Relaxed point defects in InSrLaO4 (Pmc21)

Each is one defect in a periodic cell, named by the atoms that it adds and removes. Nearby atoms may have rearranged, and its site needn't be the most stable one. Unless it was free, the lattice is the bulk crystal's, which may come from another functional.

La in place of one Sr atom (In32La33O128Sr31, charge +1), relaxed in r2SCAN:
224
Lattice="0 12.091 -10.0393 0 12.091 10.0393 13.9779 0 -10.0393" pbc="T T T"
Sr 12.231 11.036 -16.862
O 12.234 8.949 -15.493
O 12.236 14.991 -15.502
In 10.477 13.594 -15.052
In 13.966 13.594 -15.048
O 8.737 12.182 -14.555
O 12.233 12.183 -14.562
La 8.738 10.132 -13.286
La 12.231 10.13 -13.293
La 12.228 16.181 -13.287
O 10.486 8.435 -13.091
O 10.487 14.484 -13.096
O 6.984 11.312 -12.052
O 10.487 11.31 -12.052
O 10.485 17.356 -12.055
Sr 8.737 7.101 -11.842
Sr 12.231 7.102 -11.836
Sr 5.24 13.15 -11.831
Sr 8.736 13.148 -11.84
Sr 12.228 13.149 -11.838
Sr 12.227 19.198 -11.833
O 5.242 9.195 -10.476
O 8.734 9.193 -10.479
O 12.234 9.186 -10.462
O 8.736 15.238 -10.477
O 12.234 15.241 -10.478
O 12.231 21.287 -10.475
O 12.249 3.143 -10.44
O 5.223 15.234 -10.441
In 10.477 4.544 -10.03
In 13.973 4.543 -10.032
In 3.5 10.581 -10.036
In 6.989 10.592 -10.032
In 10.48 10.588 -10.033
In 13.969 10.596 -10.033
In 6.995 16.635 -10.03
In 10.484 16.636 -10.033
In 13.973 16.64 -10.024
In 13.973 22.672 -10.036
O 1.747 11.989 -9.554
O 8.734 5.956 -9.536
O 12.234 5.954 -9.523
O 5.236 12.012 -9.525
O 8.737 12.001 -9.536
O 12.232 11.999 -9.534
O 8.737 18.047 -9.535
O 12.231 18.05 -9.533
La 12.23 1.965 -8.255
La 5.241 8.008 -8.265
La 8.728 8.009 -8.276
La 12.224 8.007 -8.268
La 1.749 13.994 -8.312
La 5.246 14.056 -8.256
La 8.744 14.051 -8.273
La 12.233 14.054 -8.268
La 8.747 20.1 -8.273
La 12.235 20.1 -8.264
O 10.477 3.655 -8.074
O 3.492 9.708 -8.072
O 6.986 9.707 -8.074
O 10.484 9.695 -8.076
O 6.996 15.746 -8.073
O 10.488 15.748 -8.076
O 10.487 21.798 -8.073
O 3.447 15.796 -8.032
O 10.488 0.79 -7.039
O 3.493 6.831 -7.03
O 6.984 6.831 -7.032
O 10.476 6.832 -7.036
O 0.014 12.89 -7.035
O 3.481 12.889 -7.036
O 6.985 12.88 -7.039
O 10.484 12.874 -7.033
O 6.997 18.923 -7.036
O 10.489 18.922 -7.032
Sr 5.238 4.991 -6.82
Sr 8.719 4.99 -6.821
Sr 12.185 4.991 -6.813
Sr 1.748 11.026 -6.807
Sr 5.241 11.036 -6.823
Sr 8.735 11.036 -6.82
Sr 12.227 11.038 -6.822
La 1.746 17.07 -6.806
Sr 5.286 17.083 -6.815
Sr 8.752 17.082 -6.82
Sr 12.235 17.082 -6.819
Sr 8.738 23.127 -6.82
O 5.241 2.9 -5.455
O 8.735 2.902 -5.452
O 5.239 8.948 -5.454
O 8.734 8.949 -5.452
O 12.238 8.934 -5.472
O 5.236 14.991 -5.464
O 8.737 14.992 -5.453
O 12.232 14.991 -5.454
O 1.747 15.07 -5.48
O 5.234 21.025 -5.473
O 8.738 21.039 -5.453
O 1.747 8.951 -5.447
In 6.988 1.503 -5.012
In 0 7.55 -5.009
In 3.494 7.549 -5.009
In 6.986 7.551 -5.012
In 10.472 7.551 -5.013
In 13.962 7.554 -5.015
In 3.506 13.593 -5.01
In 6.995 13.594 -5.014
In 10.484 13.594 -5.011
In 13.975 13.594 -5.013
In 3.51 19.644 -5.016
In 7 19.642 -5.014
In 10.486 19.641 -5.011
O 1.748 18.161 -4.586
O 1.747 6.136 -4.511
O 5.239 6.136 -4.514
O 8.734 6.135 -4.516
O 12.233 6.136 -4.525
O 1.747 12.213 -4.521
O 5.239 12.183 -4.523
O 8.735 12.182 -4.516
O 12.231 12.177 -4.517
O 5.24 18.226 -4.527
O 8.738 18.226 -4.516
O 12.233 18.227 -4.514
La 1.748 4.084 -3.256
La 5.241 4.087 -3.257
La 5.244 10.13 -3.254
La 12.23 10.133 -3.25
La 12.233 16.178 -3.257
La 5.245 22.223 -3.252
La 8.733 4.084 -3.248
La 1.748 10.13 -3.248
La 8.737 10.131 -3.247
La 1.746 16.162 -3.188
La 5.245 16.18 -3.249
La 8.741 16.175 -3.248
O 3.495 2.39 -3.052
O 6.984 2.39 -3.05
O 6.987 8.435 -3.052
O 10.487 8.437 -3.057
O 0.004 14.479 -3.058
O 3.489 14.479 -3.059
O 6.985 14.483 -3.057
O 3.49 20.514 -3.057
O 6.986 20.528 -3.058
O 0.004 8.436 -3.048
O 3.492 8.436 -3.049
O 10.489 14.481 -3.049
O 0.005 5.266 -2.005
O 3.489 5.266 -2.005
O 6.982 5.262 -2.008
O 0 11.311 -2.016
O 3.495 11.311 -2.016
O 6.986 11.309 -2.014
O 10.489 11.312 -2.012
O 13.976 11.303 -2.016
O -0.001 17.363 -2.008
O 3.495 17.362 -2.01
O 6.987 17.356 -2.016
O 10.491 17.353 -2.008
O 3.497 23.394 -2.017
Sr 1.747 1.05 -1.823
Sr 1.747 7.098 -1.802
Sr 5.241 7.102 -1.797
Sr 8.735 7.102 -1.801
Sr 1.747 13.136 -1.793
Sr 5.244 13.149 -1.799
Sr 8.736 13.147 -1.802
Sr 12.233 13.15 -1.791
Sr 1.747 19.199 -1.78
Sr 5.245 19.196 -1.795
O 1.747 15.244 -0.45
O 1.747 3.137 -0.42
O 1.747 9.195 -0.441
O 5.238 9.185 -0.423
O 8.739 9.193 -0.438
O 5.238 15.24 -0.438
O 8.736 15.238 -0.439
O 1.748 21.28 -0.437
In 3.498 4.544 0.008
In 3.503 10.597 0.006
In 6.991 10.587 0.005
In 10.483 10.593 0.008
In 3.499 16.641 0.015
In 6.987 16.635 0.005
O 5.237 5.954 0.516
O 1.747 11.994 0.509
O 5.24 11.999 0.505
O 8.735 12 0.502
O 12.237 12.012 0.515
O 1.747 18.047 0.508
O 5.241 18.05 0.506
O 1.747 5.945 0.553
La 1.748 8.057 1.739
La 5.25 8.007 1.771
La 1.749 14.054 1.77
La 5.242 14.054 1.77
La 8.731 14.05 1.764
La 1.749 20.098 1.775
O 0.047 3.705 2.007
O -0.001 9.696 1.97
O 3.496 9.696 1.969
O 6.989 9.696 1.963
O 0.003 15.746 1.968
O 3.492 15.746 1.967
O 6.985 15.747 1.963
O 0.004 21.799 1.968
O 0.04 6.772 3.011
O 3.454 6.772 3.01
O 0.003 12.871 3.006
O 3.492 12.871 3.006
O 6.989 12.874 3.006
O 0.003 18.922 3.009
Sr 1.747 11.042 3.234
Sr 5.245 11.038 3.217
Sr 1.747 17.081 3.223
O 1.747 8.918 4.577
O 1.747 14.987 4.585
In 3.497 13.593 5.027
O 1.747 12.175 5.529
O 5.241 12.177 5.521
La 1.749 10.124 6.794
O 0.006 8.423 6.983
O -0.001 14.481 6.988

Sr in place of one La atom (In32La31O128Sr33, charge -1), relaxed in r2SCAN:
224
Lattice="0 12.091 -10.0393 0 12.091 10.0393 13.9779 0 -10.0393" pbc="T T T"
O 13.964 12.853 -17.084
Sr 12.228 11.031 -16.864
O 12.229 8.94 -15.497
O 12.226 14.982 -15.523
In 10.495 13.594 -15.055
O 8.736 12.179 -14.555
O 12.216 12.16 -14.571
La 8.737 10.128 -13.291
La 12.233 10.131 -13.294
La 12.283 16.169 -13.282
O 10.482 8.431 -13.092
O 13.975 8.428 -13.093
O 13.934 14.43 -13.103
O 10.491 14.477 -13.095
O 13.975 5.263 -12.053
O 6.993 11.31 -12.053
O 10.481 11.303 -12.053
O 10.49 17.352 -12.05
O 13.927 17.378 -12.018
Sr 8.732 7.097 -11.84
Sr 12.228 7.101 -11.84
Sr 5.246 13.146 -11.834
Sr 8.742 13.146 -11.841
Sr 12.228 13.141 -11.838
Sr 12.228 19.192 -11.83
O 12.228 3.148 -10.478
O 5.247 9.194 -10.469
O 8.737 9.188 -10.476
O 12.23 9.189 -10.475
O 5.244 15.239 -10.477
O 8.738 15.235 -10.475
O 12.222 15.224 -10.459
O 12.226 21.285 -10.469
In 10.481 4.543 -10.036
In 3.492 10.585 -10.033
In 6.989 10.589 -10.032
In 10.485 10.586 -10.033
In 6.99 16.633 -10.035
In 10.487 16.633 -10.031
O 8.737 5.955 -9.536
O 12.226 5.958 -9.541
O 1.747 11.993 -9.531
O 5.247 12.001 -9.536
O 8.739 12 -9.537
O 12.228 11.997 -9.529
O 8.734 18.046 -9.536
O 12.212 18.048 -9.512
La 12.233 1.963 -8.264
La 5.245 8.004 -8.265
La 8.739 8.005 -8.271
La 12.233 8.008 -8.272
La 5.242 14.054 -8.263
La 8.737 14.052 -8.271
La 12.232 14.054 -8.268
La 8.736 20.096 -8.271
La 12.229 20.095 -8.265
La 1.748 14.058 -8.237
O 10.481 3.659 -8.077
O 13.975 3.664 -8.073
O 3.493 9.693 -8.078
O 6.995 9.7 -8.073
O 10.482 9.703 -8.073
O 6.992 15.75 -8.076
O 10.478 15.747 -8.068
O 3.498 15.755 -8.073
O 13.97 15.752 -8.067
O 10.477 21.792 -8.073
O 10.478 0.78 -7.04
O 3.494 6.826 -7.034
O 6.996 6.827 -7.029
O 10.482 6.829 -7.037
O 13.973 6.833 -7.047
O 3.508 12.854 -7.045
O 6.994 12.871 -7.039
O 10.481 12.873 -7.032
O 13.973 12.875 -7.029
O 6.991 18.92 -7.037
O 10.477 18.918 -7.029
Sr 5.245 4.99 -6.819
Sr 8.74 4.988 -6.818
Sr 12.23 4.992 -6.819
Sr 1.747 11.025 -6.821
Sr 5.244 11.031 -6.824
Sr 8.736 11.035 -6.818
Sr 12.231 11.036 -6.82
Sr 1.747 17.073 -6.775
Sr 5.242 17.083 -6.819
Sr 8.733 17.08 -6.818
Sr 12.227 17.081 -6.819
Sr 8.736 23.126 -6.818
O 1.747 14.91 -5.562
O 8.739 2.898 -5.457
O 1.747 8.938 -5.451
O 5.244 8.939 -5.458
O 8.739 8.944 -5.455
O 12.231 8.948 -5.458
O 5.246 14.982 -5.484
O 8.733 14.989 -5.457
O 5.241 21.039 -5.458
O 8.733 21.035 -5.455
O 5.245 2.901 -5.449
O 12.228 14.991 -5.449
In 6.993 1.503 -5.012
In 0.002 7.547 -5.014
In 3.492 7.546 -5.014
In 6.992 7.546 -5.011
In 10.492 7.544 -5.013
In 0.009 13.593 -5.022
In 3.483 13.592 -5.021
In 6.977 13.594 -5.015
In 10.478 13.594 -5.011
In 3.481 19.639 -5.013
In 6.98 19.636 -5.013
In 10.479 19.636 -5.011
O 1.747 6.128 -4.514
O 5.244 6.132 -4.515
O 8.74 6.134 -4.515
O 12.231 6.138 -4.526
O 1.747 12.145 -4.524
O 5.255 12.16 -4.531
O 8.736 12.179 -4.516
O 12.227 12.181 -4.515
O 5.241 18.229 -4.526
O 8.732 18.226 -4.516
O 12.229 18.223 -4.515
O 1.747 18.3 -4.544
La 5.241 10.131 -3.256
La 8.737 10.128 -3.252
La 12.233 10.127 -3.251
Sr 1.747 16.162 -3.256
La 8.712 16.173 -3.252
La 5.242 22.218 -3.251
La 1.748 4.081 -3.245
La 5.251 4.082 -3.246
La 8.76 4.081 -3.249
La 1.748 10.135 -3.241
La 5.187 16.169 -3.245
La 12.223 16.172 -3.246
O 6.997 2.388 -3.051
O 3.498 8.428 -3.054
O 6.991 8.431 -3.053
O 10.481 8.435 -3.055
O 13.97 8.446 -3.053
O 3.537 14.429 -3.064
O 6.98 14.478 -3.056
O 10.476 14.479 -3.052
O 3.504 20.536 -3.052
O 6.992 20.526 -3.055
O 3.498 2.387 -3.048
O 13.976 14.478 -3.048
O 3.497 5.263 -2.013
O 6.996 5.263 -2.016
O -0.001 11.304 -2.013
O 3.496 11.304 -2.013
O 6.991 11.302 -2.014
O 10.48 11.31 -2.014
O 13.974 11.314 -2.011
O 3.544 17.377 -1.978
O 6.982 17.351 -2.012
O 10.476 17.354 -2.017
O 3.499 23.406 -2.01
Sr 1.747 1.054 -1.788
Sr 1.747 7.102 -1.802
Sr 5.244 7.101 -1.8
Sr 8.74 7.098 -1.8
Sr 5.243 13.142 -1.798
Sr 8.73 13.146 -1.802
Sr 12.226 13.145 -1.796
Sr 1.747 13.191 -1.831
Sr 1.747 19.129 -1.847
Sr 5.244 19.191 -1.791
O 1.747 21.27 -0.452
O 1.747 3.148 -0.433
O 1.747 9.188 -0.434
O 5.242 9.189 -0.435
O 8.736 9.188 -0.436
O 1.747 15.217 -0.382
O 5.25 15.223 -0.42
O 8.734 15.235 -0.437
In 0.002 4.544 0.009
In 3.491 4.545 0.01
In 0.004 10.593 0.005
In 3.489 10.593 0.006
In 6.986 10.586 0.007
In 10.482 10.589 0.007
In 0.002 16.629 0.004
In 3.491 16.63 0.005
In 6.984 16.632 0.007
In 0.002 22.676 0.005
O 1.747 5.96 0.495
O 5.245 5.957 0.499
O 1.747 12.003 0.499
O 5.244 11.997 0.511
O 8.733 12 0.502
O 12.225 12.001 0.502
O 1.746 18.041 0.511
O 5.26 18.047 0.527
La 1.747 20.089 1.744
La 1.748 8.001 1.772
La 5.241 8.008 1.768
La 1.748 14.053 1.767
La 5.243 14.054 1.771
La 8.738 14.052 1.768
O 0 9.705 1.963
O 3.495 9.705 1.963
O 6.991 9.703 1.967
O 6.995 15.747 1.971
O 3.503 15.752 1.972
O 0.001 21.784 1.961
O 3.499 6.833 2.993
O 3.5 12.875 3.01
O 6.992 12.873 3.007
O 0 18.917 3.006
Sr 1.747 11.041 3.22
Sr 5.241 11.036 3.219
Sr 1.747 17.081 3.218
O 1.747 8.98 4.581
O 1.747 14.993 4.591
In 0.012 7.549 5.025
In 0 13.593 5.031
In 3.494 13.592 5.032
O 1.747 12.185 5.53
O 5.245 12.181 5.524
La 1.749 10.118 6.799
